Relaxed structures from a DFT study of gaseous PH2(tBu); name: (tert-butyl)phosphine

They can include metastable forms and fragments. An ion may have rearranged or come apart. Learned potentials proposed many of the starting structures.

The neutral form of PH2(tBu) (4 C, 11 H and 1 P atoms, singlet), relaxed in ωB97X-D3(BJ):
16
pbc="F F F"
P 0.901 -1.667 0.412
H 0.325 -1.837 1.699
H 2.091 -1.077 0.915
C 0.055 0.957 1.051
C 0.014 -0.096 -0.061
C 0.698 0.444 -1.325
C -1.44 -0.477 -0.376
H -0.479 1.871 0.736
H -0.424 0.585 1.971
H 1.091 1.238 1.298
H 0.182 1.352 -1.681
H 0.682 -0.298 -2.139
H 1.75 0.711 -1.129
H -1.493 -1.235 -1.174
H -1.949 -0.882 0.514
H -2.003 0.411 -0.711

The cation of PH2(tBu) (4 C, 11 H and 1 P atoms, charge +1, doublet), relaxed in ωB97X-D3(BJ):
16
pbc="F F F"
P 0.894 -1.476 0.574
H 0.313 -2.016 1.737
H 2.238 -1.184 0.876
C 0.055 0.97 1.06
C -0.02 -0.055 -0.097
C 0.705 0.448 -1.353
C -1.464 -0.489 -0.383
H -0.485 1.87 0.721
H -0.439 0.613 1.977
H 1.088 1.273 1.293
H 0.192 1.355 -1.706
H 0.675 -0.294 -2.165
H 1.753 0.716 -1.149
H -1.513 -1.238 -1.187
H -1.963 -0.889 0.513
H -2.03 0.396 -0.712
